Relaxed structures: amorphous Si52Y21Mg17Al10 oxynitride with 20% N

A learned potential made each cell by melting and quenching, and DFT then relaxed it at 0 K.

A cell of the glass, with its volume free (Al4Mg7N12O49Si21Y8), relaxed in r2SCAN+rVV10:
101
Lattice="10.6823 0 0 0 10.6823 0 0 0 10.6823" pbc="T T T"
O 7.639 0.028 0.034
O 10.53 9.938 0.123
Si 4.851 1.912 0.328
N 3.905 3.345 0.442
N 5.179 8.359 0.388
O 6.47 2.379 0.543
Y 10.416 3.163 0.619
Si 9.1 10.432 0.724
Si 4.817 4.767 0.887
O 0.873 5.126 0.901
O 1.285 7.662 0.881
O 1.522 1.812 0.996
O 8.502 4.075 1.054
O 7.252 6.975 1.135
Si 8.753 7.56 1.188
Y 2.009 10.139 1.383
N 4.043 0.991 1.491
O 3.7 5.778 1.497
O 9.376 1.136 1.569
Si 2.916 2.367 1.601
Si 7.209 3.448 1.682
O 8.538 9.174 1.697
Y 6.234 10.084 1.745
Si 0.711 6.457 1.886
O 5.93 4.414 2.09
N 9.749 6.786 2.316
Mg 4.456 7.558 2.341
O 3.166 8.96 2.828
O 2.636 3.137 2.981
O 0.605 10.336 3.021
Si 9.055 1.699 3.086
N 7.561 2.558 3.088
O 1.575 6.412 3.238
O 10.294 2.649 3.399
Mg 2.964 5.032 3.421
O 5.868 8.81 3.435
O 5.762 0.741 3.693
O 8.847 0.296 3.923
Mg 4.231 10.229 3.865
O 4.272 6.439 4.028
Si 9.351 7.022 3.961
O 7.727 7.029 4.206
Si 10.288 10.068 4.218
Si 6.366 2.106 4.252
Mg 2.635 7.738 4.387
O 9.934 8.481 4.399
O 5.379 3.331 4.71
Y 1.313 2.302 4.757
Y 6.016 5.536 4.794
O 9.931 5.767 4.8
O 2.992 0.834 4.895
Al 6.766 8.404 4.93
O 2.695 4.328 5.34
N 0.015 0.22 5.623
O 3.874 9.201 5.567
O 7.208 1.921 5.658
O 7.617 9.449 5.992
Mg 8.517 0.439 6.062
Si 9.669 5.056 6.24
Si 3.34 10.619 6.225
O 6.052 7.379 6.279
O 0.139 3.853 6.407
N 8.038 4.577 6.446
N 2.216 6.95 6.383
Y 4.193 2.916 6.625
Si 2.888 5.406 6.572
O 4.593 5.281 6.749
Si 7.672 2.963 6.929
N 4.565 0.801 6.977
O 2.007 2.258 6.956
Mg 4.185 7.836 6.984
O 0.071 8.613 7.035
Si 0.554 10.169 7.028
O 9.008 2.054 7.188
O 2.167 10.134 7.219
O 10.236 6.136 7.324
Si 0.801 7.212 7.357
Si 1.246 3.506 7.653
Mg 7.083 8.749 7.727
N 2.372 4.685 8.039
O 7.06 0.222 8.226
Si 5.433 0.255 8.234
N 6.556 3.008 8.209
Y 6.391 5.358 8.165
O 10.572 0.152 8.327
O 5.018 9.349 8.467
Al 9.993 1.731 8.569
O 3.808 7.29 8.929
O 0.431 3.044 8.983
O 1.105 7.319 8.974
O 6.948 7.349 9.09
Al 7.268 1.608 9.543
O 5.198 1.032 9.684
Si 4.108 8.67 9.755
O 8.946 2.038 9.882
Y 2.5 5.854 10.034
O 2.806 9.498 10.129
Al 0.298 8.29 10.204
N 5.554 5.509 10.276
O 9.419 7.566 10.42
Si 6.221 7.075 10.536

A cell of the glass, with its volume free (Al4Mg7N12O47Si20Y8), relaxed in r2SCAN+rVV10:
98
Lattice="10.7483 0 0 0 10.7483 0 0 0 10.7483" pbc="T T T"
O 5.59 4.457 0.149
O 0.961 5.035 0.139
Mg 10.218 8.878 0.103
Mg 3.574 0.617 0.263
Si 2.347 5.795 0.456
N 3.5 9.352 0.617
Si 2.026 8.542 0.795
N 5.569 7.35 0.93
Si 7.232 0.233 0.991
O 10.006 7.22 0.979
Si 2.883 3.011 1.072
O 3.334 4.664 1.244
Si 8.06 3.077 1.257
O 9.586 2.502 1.397
Al 5.061 5.566 1.393
Al 10.113 0.775 1.542
O 6.997 1.828 1.529
O 2.312 7.049 1.507
Si 4.857 8.863 1.494
O 0.985 9.451 1.625
O 3.949 1.939 1.711
Mg 0.065 4.177 1.719
N 5.945 10.187 1.717
O 8.628 10.48 1.7
O 1.562 2.931 1.997
O 7.808 4.236 2.294
Si 9.926 7.034 2.541
Mg 5.411 1.373 2.905
O 8.362 7.206 3.039
O 0.179 0.617 3.091
O 10.452 5.57 3.085
O 4.706 8.429 3.081
N 5.186 5.555 3.181
Al 0.867 9.717 3.436
O 0.095 8.059 3.467
Y 7.129 8.93 3.48
O 2.561 10.33 3.909
Y 1.86 1.924 4.018
Y 7.357 5.477 3.994
Si 4.818 7.037 3.99
O 4.35 2.63 4.312
Mg 3.746 4.605 4.336
N 6.408 1.049 4.814
N 1.875 4.15 4.76
Y 1.034 6.466 4.864
N 3.404 6.763 4.862
N 6.252 7.355 4.851
O 8.008 9.576 5.291
O 0.801 9.618 5.383
Si 5.413 2.255 5.489
Si 2.382 10.141 5.578
O 6.363 3.685 5.666
Si 7.507 0.272 5.824
O 0.136 2.535 5.872
O 9.854 7.418 5.911
O 9.089 0.791 6.032
O 2.362 0.968 6.041
Si 1.059 3.895 6.172
Mg 9.818 9.328 6.27
Si 3.509 7.499 6.398
N 3.392 9.203 6.53
N 10.724 5.096 6.567
N 7.829 5.638 6.57
Al 6.506 7.172 6.619
Si 9.482 6.133 6.767
Si 9.728 2.004 6.86
Si 7.305 4.092 6.947
O 4.807 2.11 6.985
O 2.147 6.943 7.143
O 8.497 3.021 7.166
O 4.861 7.075 7.261
O 6.994 0.23 7.377
O 1.887 3.737 7.597
O 7.706 8.032 7.653
Y 2.75 1.762 8.061
O 10.399 1.601 8.278
O 9.788 9.782 8.347
O 6.454 3.909 8.371
O 9.695 6.512 8.467
Y 1.241 5.683 8.61
Mg 7.675 9.761 8.738
Y 6.037 1.551 8.753
O 1.629 10.714 8.753
Si 8.315 7.189 8.931
Y 3.431 9.039 8.888
Si 0.039 0.157 8.999
O 4.278 0.493 9.203
O 5.698 8.78 9.369
N 7.092 6.219 9.564
O 3.053 6.194 9.825
Si 6.779 4.603 9.859
O 7.334 0.381 10.137
O 1.348 8.331 10.071
O 8.116 8.33 10.136
O 2.73 2.456 10.318
Si 6.381 7.654 10.271
O 7.94 3.589 10.429
O 10.454 0.208 10.602

A cell of the glass, with its volume free (Al4Mg6N12O48Si21Y8), relaxed in r2SCAN+rVV10:
99
Lattice="10.6103 0 0 0 10.6103 0 0 0 10.6103" pbc="T T T"
O 9.617 5.521 0.018
O 10.585 2.887 0.086
N 5.212 6.113 0.18
Si 8.205 4.793 0.446
Y 1.305 0.908 0.51
O 2.623 2.996 0.488
Y 1.18 4.674 0.472
O 0.391 7.528 0.683
O 9.761 0.299 0.822
O 3.111 7.692 0.926
O 8.047 3.379 1.215
O 5.232 2.893 1.332
O 6.549 8.406 1.347
Si 3.934 6.352 1.408
Si 6.308 6.799 1.372
O 7.656 5.944 1.471
O 3.486 0.993 1.682
Si 3.659 2.628 1.66
Mg 9.827 2.577 1.845
O 6.873 0.318 1.918
Al 1.53 7.965 1.916
N 2.65 5.491 2.04
O 1.917 9.685 1.958
O 10.423 4.42 2.385
Si 6.131 9.564 2.421
N 5.215 6.431 2.619
O 4.525 9.494 2.588
Mg 8.964 10.586 2.563
O 0.875 1.674 2.66
Si 3.185 10.373 2.72
Y 6.798 2.38 2.894
O 9.221 8.826 3.045
N 3.089 3.073 3.278
O 8.88 1.798 3.352
Si 2.731 4.722 3.531
O 0.881 7.629 3.519
Si 1.946 1.867 3.879
Si 10.379 4.917 3.892
O 6.661 9.338 3.917
N 2.792 0.41 4.229
Si 5.319 5.87 4.214
O 9.558 6.309 4.203
Si 9.863 8.023 4.227
O 1.344 4.988 4.428
O 6.302 4.416 4.531
O 3.789 5.444 4.554
Al 9.821 2.092 4.859
O 9.587 3.922 4.935
O 6.49 1.841 4.995
O 1.045 2.379 5.148
Mg 7.929 5.824 5.269
N 6.029 6.909 5.274
Mg 1.633 7.427 5.288
Si 6.739 8.463 5.264
O 8.341 7.981 5.428
O 0.051 8.803 5.524
O 3.193 8.451 5.636
Si 6.189 3.198 5.827
Al 2.896 10.145 5.84
N 9.392 0.748 5.94
O 4.662 3.162 6.336
Si 10.324 10.138 6.563
Mg 7.495 0.888 6.692
O 0.933 6.295 6.691
N 6.364 9.294 6.668
Y 1.053 4.092 6.833
O 1.382 10.504 6.831
N 7.207 3.238 7.139
O 8.433 5.702 7.114
Y 4.3 7.269 7.126
O 3.927 0.161 7.186
O 3.307 5.168 7.201
Si 3.883 3.746 7.629
Y 8.081 7.722 7.771
O 2.679 2.657 7.88
Si 8.288 4.28 7.899
O 9.472 9.578 7.885
Si 5.355 10.057 7.867
N 9.854 3.681 8.099
Al 2.221 0.864 8.175
O 6.038 6.426 8.181
Si 1.222 6.633 8.255
O 2.421 7.666 8.455
N 6.412 0.476 8.686
O 4.791 8.804 8.737
O 10.375 7.205 8.766
O 0.549 1.323 8.854
O 4.887 4.01 8.948
O 1.456 5.242 9.044
Si 10.036 2.447 9.203
Si 5.82 5.383 9.363
O 8.551 1.824 9.461
N 7.395 4.634 9.542
O 2.605 10.604 9.647
Y 6.424 2.375 9.743
Mg 3.219 8.794 9.835
Y 8.499 10.278 9.829
O 8.452 7.97 10.072
Si 9.822 7.142 10.298

A cell of the glass, with its volume free (Al4Mg7N12O47Si20Y8), relaxed in r2SCAN+rVV10:
98
Lattice="10.5769 0 0 0 10.5769 0 0 0 10.5769" pbc="T T T"
N 9.544 1.849 0.007
Si 7.055 10.495 0.414
Si 8.907 6.323 0.455
N 2.303 6.914 0.476
N 5.982 9.083 0.508
N 8.627 9.947 0.626
O 2.179 1.426 0.804
O 4.525 2.104 0.813
O 0.613 10.245 0.827
Si 3.09 2.839 0.87
O 6.653 3.504 0.873
O 10.224 6.998 1.019
Si 9.725 0.518 1.112
O 0.374 3.875 1.236
Mg 6.092 5.34 1.353
Y 8.835 3.328 1.679
O 7.942 6.197 1.816
Al 1.196 6.908 1.836
N 6.41 0.585 1.893
Al 5.84 2.304 1.943
Si 5.48 9.688 2.076
N 2.761 3.425 2.425
Mg 2.133 10.543 2.38
O 9.651 1.279 2.563
Si 1.18 4.006 2.618
O 3.959 9.792 2.595
O 1.373 5.565 2.986
O 5.336 5.07 3.128
O 1.74 7.901 3.273
O 7.32 3.07 3.395
Si 8.566 6.571 3.353
O 6.436 9.152 3.373
O 9.2 5.133 3.613
O 9.643 7.774 3.624
N 5.024 2.454 3.693
O 0.7 10.034 3.797
O 2.485 1.28 3.943
Si 3.338 2.679 3.889
O 0.384 3.31 3.899
Si 5.983 3.846 4.013
Y 3.385 5.995 4.054
Mg 0.344 1.324 4.219
O 7.225 6.796 4.192
Si 0.467 8.478 4.169
Y 6.761 0.773 4.306
O 4.715 7.691 4.529
Si 6.295 8.072 4.634
O 3.08 3.906 4.957
Al 9.975 4.393 4.981
Y 3.336 9.688 4.986
O 5.095 0.149 5.388
O 6.14 4.372 5.525
O 0.701 8.345 5.764
O 8.8 3.527 5.928
O 9.957 1.141 5.957
N 7.02 8.691 6.022
O 0.269 5.353 6.059
O 2.765 6.449 6.148
O 7.343 1.283 6.398
O 2.227 0.332 6.489
Si 8.753 2.053 6.555
Mg 1.99 4.586 6.578
Si 6.253 5.171 6.912
O 4.057 8.775 6.922
O 5.102 6.238 7.041
O 7.639 6.079 7.157
Si 3.783 7.2 7.209
Y 0.295 10.019 7.228
Mg 0.467 6.843 7.323
Si 7.705 7.785 7.262
O 2.016 2.898 7.444
Y 5.751 10.274 7.405
Si 2.556 1.394 7.686
O 9.258 7.968 7.686
O 4.153 1.326 8.122
O 6.443 4.101 8.11
O 8.923 2.495 8.186
Mg 8.38 4.506 8.383
O 6.616 8.298 8.514
O 9.209 10.507 8.526
O 1.078 5.247 8.65
N 3.228 7.046 8.754
N 1.388 0.917 8.87
O 0.894 8.451 8.973
Si 8.601 1.216 9.31
Y 5.325 2.739 9.417
Y 0.748 3.199 9.467
N 6.903 0.945 9.57
Al 2.522 5.598 9.736
Mg 9.544 8.83 9.681
Si 2.332 8.052 9.791
N 2.998 3.837 10.12
Si 6.46 7.761 10.099
O 8.929 4.916 10.241
O 8.133 7.446 10.162
Si 1.765 0.219 10.306
O 2.842 9.573 10.287
O 5.76 6.382 10.406

A cell of the glass, with its volume free (Al3Mg7N12O49Si21Y9), relaxed in r2SCAN+rVV10:
101
Lattice="10.6709 0 0 0 10.6709 0 0 0 10.6709" pbc="T T T"
Mg 0.142 2.885 0.161
O 9.599 7.497 0.376
Y 6.242 10.628 0.627
N 10.172 0.283 0.701
O 5.181 5.676 0.745
O 4.443 9.047 0.679
N 6.628 3.282 0.778
Mg 3.121 1.981 0.912
Si 8.157 2.593 0.855
O 2.294 10.641 0.919
Si 3.631 5.082 0.979
Al 8.031 6.989 1.063
Si 0.877 0.485 1.585
O 7.772 1.187 1.645
O 3.783 3.65 1.622
O 7.246 8.491 1.559
O 9.409 3.326 1.738
Y 0.189 6.124 1.85
N 1.152 2.134 1.921
O 2.843 6.154 1.92
O 4.685 1.024 2.023
Y 4.469 7.773 2.463
O 8.722 6.28 2.595
Mg 9.207 0.213 2.69
Y 5.741 2.898 2.913
Si 10.615 2.888 2.86
O 0.551 10.224 2.905
O 5.753 9.695 3.077
Si 7.071 8.748 3.244
O 0.476 4.437 3.266
O 0.986 7.339 3.43
O 3.191 9.395 3.407
Al 4.44 0.184 3.623
O 6.746 4.68 3.629
Al 1.43 9.009 3.724
N 6.484 7.245 3.784
Si 7.674 5.957 3.855
N 9.897 1.909 4.014
N 8.393 9.448 3.952
O 7.071 1.843 4.348
O 4.137 1.858 4.382
Y 2.074 5.544 4.567
O 4.162 4.484 4.736
O 3.745 7.368 4.876
Si 8.523 1.894 5.011
Si 3.605 3.052 5.325
O 2.036 3.301 5.282
Si 3.456 8.918 5.421
O 1.828 9.216 5.448
O 4.471 10.207 5.389
N 8.207 5.851 5.509
Y 5.501 6.082 5.587
Si 8.633 9.575 5.591
Mg 0.182 3.418 5.729
O 8.618 0.504 6.057
O 0.556 5.498 6.11
O 9.969 8.809 6.12
N 8.859 3.064 6.185
Mg 9.798 6.839 6.347
Si 8.032 4.466 6.483
O 6.387 4.19 6.592
O 7.524 9.09 6.721
O 4.222 2.796 6.891
O 3.641 8.801 7.111
O 6.013 7.061 7.416
Y 0.832 9.704 7.448
O 2.197 0.893 7.522
O 3.331 5.362 7.487
Y 4.341 0.449 7.63
O 0.632 3.208 7.716
Si 5.593 3.3 7.724
Mg 7.411 0.283 7.814
O 6.248 1.849 7.983
Si 6.69 8.372 7.976
O 1.617 7.542 8.084
Mg 9.305 2.61 8.161
O 8.425 4.452 8.151
Y 1.146 5.349 8.254
Si 1.226 1.845 8.443
Si 3.092 8.049 8.44
O 5.845 9.701 8.409
N 10.468 0.911 8.528
N 9.724 6.603 8.463
Si 4.077 5.485 8.9
N 5.386 4.385 9.078
O 4.134 7.111 9.224
O 7.714 8.169 9.247
O 10.129 9.247 9.198
O 2.711 9.373 9.344
Si 9.026 5.335 9.422
Si 9.321 7.881 9.446
O 8.042 0.141 9.642
Si 9.662 0.122 9.817
O 1.827 2.325 9.863
O 4.289 0.658 10.032
O 8.938 2.626 10.091
O 2.955 5.086 10.115
O 10.461 4.826 10.174
N 7.715 5.656 10.484
Si 6.316 4.673 10.591
Si 3.443 10.069 10.622

A cell of the glass, with its volume free (Al5Mg6N12O49Si20Y9), relaxed in r2SCAN+rVV10:
101
Lattice="10.8108 0 0 0 10.8108 0 0 0 10.8108" pbc="T T T"
Y 3.248 6.939 0.104
N 7.151 8.09 0.141
O 6.14 2.991 0.421
Si 4.597 3.6 0.469
O 1.583 5.706 0.531
O 8.656 2.027 0.553
O 0.101 3.794 1.067
O 9.216 9.861 1.266
O 0.306 1.057 1.38
Si 7.907 8.908 1.434
Y 4.947 10.721 1.372
O 4.079 8.618 1.617
Y 2.267 2.227 1.727
Al 9.952 2.436 1.668
Si 9.106 5.959 1.655
Si 0.977 4.995 1.861
Mg 2.203 9.459 1.927
O 4.331 3.611 2.086
O 3.079 0.357 2.244
O 8.403 4.642 2.405
N 6.808 9.801 2.379
N 10.634 6.092 2.458
O 3.534 6.408 2.519
N 8.566 7.496 2.537
O 0.477 8.852 2.625
Mg 10.314 10.778 2.903
N 1.92 4.235 2.999
Si 4.26 7.779 3.037
Si 10.393 7.612 3.104
Al 3.69 4.772 3.248
O 5.82 7.409 3.272
O 10.094 2.203 3.408
Si 7.325 7.296 3.842
Si 8.227 4.461 4.046
Si 7.115 10.007 3.99
O 8.496 0.017 4.346
N 3.522 8.709 4.252
O 7.371 3.077 4.382
O 4.755 5.022 4.607
N 7.368 5.806 4.62
O 5.726 10.505 4.67
O 10.322 7.683 4.755
O 0.04 10.337 4.826
Y 0.859 3.487 4.86
O 9.594 4.49 4.909
N 7.646 8.597 4.901
Mg 9.186 1.727 5.058
O 2.691 2.484 5.078
Al 9.405 9.347 5.245
Si 4.402 9.763 5.213
Si 5.958 5.427 5.606
O 3.309 0.081 5.668
O 5.187 1.963 5.736
Si 6.573 2.752 5.847
Y 1.55 9.275 5.835
Mg 10.149 6.031 6.022
Si 3.612 1.701 6.101
O 1.107 5.257 6.228
O 10.64 2.186 6.388
O 7.768 1.797 6.455
O 5.77 6.677 6.622
O 2.891 7.175 6.608
N 6.445 4.184 6.714
O 4.841 9.059 6.699
Mg 6.828 8.355 6.771
O 9.795 9.068 6.918
O 3.529 4.621 7.141
Si 2.347 5.684 7.175
Si 3.673 8.229 7.618
O 3.365 1.751 7.676
O 7.226 10.219 7.817
O 10.194 6.645 7.891
Al 7.949 0.962 7.971
Si 10.472 2.49 7.96
N 2.458 9.289 8.033
O 9.627 3.858 8.244
Si 9.626 8.128 8.23
Mg 7.758 4.07 8.297
Y 5.05 5.359 8.417
O 9.662 1.137 8.55
O 7.99 7.755 8.511
O 0.997 2.887 8.828
O 2.061 5.992 8.764
O 4.53 7.6 8.885
O 7.303 2.254 9.034
Al 2.539 2.023 9.168
O 7.038 5.567 9.333
Y 6.113 9.443 9.449
O 10.175 8.86 9.509
Y 0.182 5.166 9.572
Si 2.585 9.899 9.607
O 1.725 0.486 9.693
Si 7.831 6.82 10.015
O 4.15 10.192 10.083
Y 10.397 10.747 10.401
Si 7.202 1.937 10.643
N 3.434 2.566 10.647
O 4.544 5.106 10.615
O 6.646 0.404 10.691
N 9.152 6.091 10.809
O 1.983 8.937 10.798
